Relaxed point defects in ZrLuBe2Si2 (P-3m1)

Each is one defect in a periodic cell, named by the atoms that it adds and removes. Nearby atoms may have rearranged, and its site needn't be the most stable one. Unless it was free, the lattice is the bulk crystal's, which may come from another functional.

One Lu vacancy (Be18Lu8Si18Zr9), relaxed in r2SCAN:
53
Lattice="5.6375 -3.2548 -7.5099 0 6.5096 -7.5099 5.6375 3.2548 7.5099" pbc="T T T"
Zr 5.637 3.255 -14.994
Si 5.637 -1.084 -9.345
Be 5.637 1.084 -9.274
Si 3.757 2.169 -9.34
Si 7.518 2.169 -9.34
Be 3.757 4.34 -9.274
Be 7.518 4.34 -9.274
Si 1.88 5.424 -9.345
Si 5.637 5.426 -9.34
Si 9.395 5.424 -9.345
Zr 5.637 3.255 -7.536
Be 5.637 -1.084 -5.746
Si 5.637 1.084 -5.675
Be 3.758 2.17 -5.73
Be 7.517 2.17 -5.73
Si 3.757 4.34 -5.675
Si 7.518 4.34 -5.675
Be 1.88 5.424 -5.746
Be 5.637 5.425 -5.73
Be 9.395 5.424 -5.746
Lu 3.746 0.021 -3.755
Lu 7.529 0.021 -3.755
Lu 1.891 3.234 -3.755
Lu 9.384 3.234 -3.755
Lu 5.637 3.255 -3.756
Lu 3.782 6.51 -3.755
Lu 7.493 6.51 -3.755
Be 1.879 1.085 -1.78
Be 5.637 1.079 -1.768
Be 9.396 1.085 -1.78
Si 3.76 2.171 -1.829
Si 7.515 2.171 -1.829
Be 3.753 4.343 -1.768
Be 7.522 4.343 -1.768
Si 5.637 5.423 -1.829
Be 5.637 7.595 -1.78
Zr 3.761 0.005 0
Zr 7.514 0.005 0
Zr 1.885 3.255 0
Zr 5.637 3.255 0
Zr 9.39 3.255 0
Zr 3.761 6.504 0
Zr 7.514 6.504 0
Si 1.88 1.086 1.83
Si 5.637 1.086 1.829
Si 9.395 1.086 1.83
Be 3.753 2.167 1.768
Be 7.522 2.167 1.768
Si 3.76 4.339 1.829
Si 7.515 4.339 1.829
Be 5.637 5.431 1.768
Si 5.637 7.593 1.83
Lu 5.637 3.255 3.756

One Zr vacancy (Be18Lu9Si18Zr8), relaxed in r2SCAN:
53
Lattice="5.6375 -3.2548 -7.5099 0 6.5096 -7.5099 5.6375 3.2548 7.5099" pbc="T T T"
Lu 5.637 3.255 -11.351
Si 3.768 2.176 -9.377
Si 7.507 2.176 -9.377
Si 5.637 5.413 -9.377
Si 5.637 -1.073 -9.255
Be 5.637 1.087 -9.321
Be 3.76 4.339 -9.321
Be 7.515 4.339 -9.321
Si 1.89 5.419 -9.255
Si 9.385 5.419 -9.255
Zr 3.72 0.066 -7.51
Zr 1.917 3.188 -7.51
Zr 5.637 3.255 -7.508
Be 5.637 -1.09 -5.808
Be 1.875 5.427 -5.808
Be 9.4 5.427 -5.808
Si 5.637 1.081 -5.679
Be 3.754 2.167 -5.731
Be 7.521 2.167 -5.731
Si 3.755 4.342 -5.679
Si 7.52 4.342 -5.679
Be 5.637 5.43 -5.731
Lu 3.744 -0.025 -3.755
Lu 7.531 -0.025 -3.755
Lu 1.85 3.255 -3.755
Lu 5.637 3.255 -3.755
Lu 9.425 3.255 -3.755
Lu 3.744 6.535 -3.755
Lu 7.531 6.535 -3.755
Be 5.637 1.08 -1.779
Si 3.755 2.168 -1.831
Si 7.52 2.168 -1.831
Be 3.754 4.342 -1.779
Be 7.521 4.342 -1.779
Si 5.637 5.428 -1.831
Be 1.875 1.083 -1.702
Be 9.4 1.083 -1.702
Be 5.637 7.599 -1.702
Zr 3.835 0 0
Zr 7.44 0 0
Zr 1.917 3.321 0
Zr 5.637 3.255 -0.002
Zr 3.72 6.443 0
Si 1.89 1.091 1.745
Si 9.385 1.091 1.745
Si 5.637 7.582 1.745
Be 3.76 2.171 1.811
Be 7.515 2.171 1.811
Be 5.637 5.423 1.811
Si 5.637 1.096 1.867
Si 3.768 4.334 1.867
Si 7.507 4.334 1.867
Lu 5.637 3.255 3.841

One Be vacancy (Be17Lu9Si18Zr9), relaxed in r2SCAN:
53
Lattice="5.6375 -3.2548 -7.5099 0 6.5096 -7.5099 5.6375 3.2548 7.5099" pbc="T T T"
Lu 5.637 3.235 -11.269
Si 5.637 -1.085 -9.308
Be 5.637 1.079 -9.275
Si 3.759 2.168 -9.335
Si 7.516 2.168 -9.335
Be 3.762 4.342 -9.286
Be 7.513 4.342 -9.286
Si 1.878 5.426 -9.335
Si 5.637 5.425 -9.33
Si 9.397 5.426 -9.335
Zr 5.637 3.242 -7.492
Zr 3.747 6.516 -7.492
Zr 7.528 6.516 -7.492
Si 5.637 1.021 -5.702
Be 3.772 2.164 -5.731
Be 7.503 2.164 -5.731
Si 3.753 4.337 -5.676
Si 7.522 4.337 -5.676
Be 1.881 5.44 -5.731
Be 5.637 5.425 -5.725
Be 9.394 5.44 -5.731
Lu 3.741 0.01 -3.759
Lu 7.534 0.01 -3.759
Lu 5.637 3.228 -3.772
Lu 1.875 3.253 -3.751
Lu 9.4 3.253 -3.751
Lu 3.735 6.523 -3.772
Lu 7.54 6.523 -3.772
Si 5.637 5.425 -1.856
Be 1.874 1.088 -1.765
Be 5.637 1.081 -1.776
Be 9.401 1.088 -1.765
Si 3.756 2.17 -1.825
Si 7.519 2.17 -1.825
Be 3.763 4.342 -1.789
Be 7.512 4.342 -1.789
Be 5.637 7.589 -1.789
Zr 1.902 3.268 0.011
Zr 5.637 3.259 -0.001
Zr 9.373 3.268 0.011
Zr 3.762 6.508 -0.001
Zr 7.513 6.508 -0.001
Zr 5.637 9.738 0.011
Si 1.824 1.117 1.808
Si 5.637 1.091 1.834
Si 9.451 1.117 1.808
Be 3.746 2.161 1.779
Be 7.529 2.161 1.779
Si 3.762 4.342 1.834
Si 7.513 4.342 1.834
Be 5.637 5.425 1.778
Si 5.637 7.591 1.834
Lu 5.637 3.259 3.759

One Si vacancy (Be18Lu9Si17Zr9), relaxed in r2SCAN:
53
Lattice="5.6375 -3.2548 -7.5099 0 6.5096 -7.5099 5.6375 3.2548 7.5099" pbc="T T T"
Lu 5.637 3.216 -11.275
Si 5.637 -1.085 -9.338
Be 5.637 1.079 -9.289
Si 3.772 2.194 -9.341
Si 7.503 2.194 -9.341
Be 3.815 4.372 -9.266
Be 7.46 4.372 -9.266
Si 1.907 5.425 -9.341
Si 9.368 5.425 -9.341
Zr 5.637 3.209 -7.493
Zr 1.89 3.261 -7.513
Zr 9.385 3.261 -7.513
Be 5.637 5.425 -5.776
Be 5.637 -1.085 -5.719
Si 5.637 1.075 -5.671
Be 3.759 2.169 -5.735
Be 7.516 2.169 -5.735
Si 3.762 4.342 -5.677
Si 7.513 4.342 -5.677
Be 1.879 5.425 -5.735
Be 9.396 5.425 -5.735
Lu 3.724 0.02 -3.766
Lu 7.551 0.02 -3.766
Lu 5.637 3.244 -3.75
Lu 3.749 6.515 -3.75
Lu 7.526 6.515 -3.75
Lu 1.876 3.253 -3.748
Lu 9.399 3.253 -3.748
Be 5.637 1.02 -1.756
Be 1.874 1.088 -1.779
Be 9.401 1.088 -1.779
Si 3.772 2.146 -1.831
Si 7.503 2.146 -1.831
Be 3.753 4.336 -1.789
Be 7.522 4.336 -1.789
Si 5.637 5.425 -1.833
Be 5.637 7.601 -1.789
Zr 3.719 0.023 0.017
Zr 7.556 0.023 0.017
Zr 5.637 3.243 -0.003
Zr 1.883 3.257 0
Zr 9.392 3.257 0
Zr 5.637 9.76 0
Si 1.87 1.09 1.839
Si 5.637 1.081 1.833
Si 9.405 1.09 1.839
Be 3.757 2.17 1.775
Be 7.518 2.17 1.775
Si 3.763 4.342 1.823
Si 7.512 4.342 1.823
Be 5.637 5.425 1.758
Si 5.637 7.589 1.823
Lu 5.637 3.259 3.762
